Relaxed structures from a DFT study of gaseous Ta(NtBu); name: (tert-butylimido)tantalum

They can include metastable forms and fragments. An ion may have rearranged or come apart. Learned potentials proposed many of the starting structures.

The neutral form of Ta(NtBu) (4 C, 9 H, 1 N and 1 Ta atoms, doublet), relaxed in ωB97X-D3(BJ):
15
pbc="F F F"
Ta -2.731 -1.559 1.09
C 1.06 -1.041 0.148
C -0.126 -0.072 0.051
C 0.116 1.161 0.932
C -0.356 0.348 -1.407
N -1.313 -0.749 0.526
H 1.209 -1.361 1.19
H 1.985 -0.558 -0.207
H 0.874 -1.936 -0.465
H -0.746 1.844 0.88
H 0.256 0.86 1.981
H 1.015 1.705 0.599
H 0.531 0.87 -1.804
H -0.554 -0.535 -2.034
H -1.222 1.024 -1.479

The cation of Ta(NtBu) (4 C, 9 H, 1 N and 1 Ta atoms, charge +1, singlet), relaxed in ωB97X-D3(BJ):
15
pbc="F F F"
Ta -1.458 -2.066 -2.107
C 1.318 -0.67 0.25
C -0.058 -0.081 -0.084
C -0.951 0.004 1.158
C 0.065 1.276 -0.785
N -0.707 -1 -1.024
H 1.835 -0.004 0.957
H 1.22 -1.66 0.72
H 1.939 -0.76 -0.654
H -1.948 0.393 0.902
H -1.062 -0.982 1.634
H -0.494 0.688 1.889
H 0.549 1.993 -0.106
H 0.679 1.196 -1.695
H -0.926 1.672 -1.054

The anion of Ta(NtBu) (4 C, 9 H, 1 N and 1 Ta atoms, charge -1, triplet), relaxed in ωB97X-D3(BJ):
15
pbc="F F F"
Ta -2.77 -1.669 1.041
C 1.04 -1.066 -0.065
C -0.145 -0.087 0.054
C 0.211 1.017 1.07
C -0.41 0.556 -1.321
N -1.309 -0.788 0.492
H 1.229 -1.538 0.912
H 1.962 -0.557 -0.403
H 0.789 -1.865 -0.781
H -0.635 1.715 1.169
H 0.392 0.565 2.058
H 1.11 1.584 0.763
H 0.472 1.11 -1.693
H -0.675 -0.225 -2.05
H -1.263 1.25 -1.247
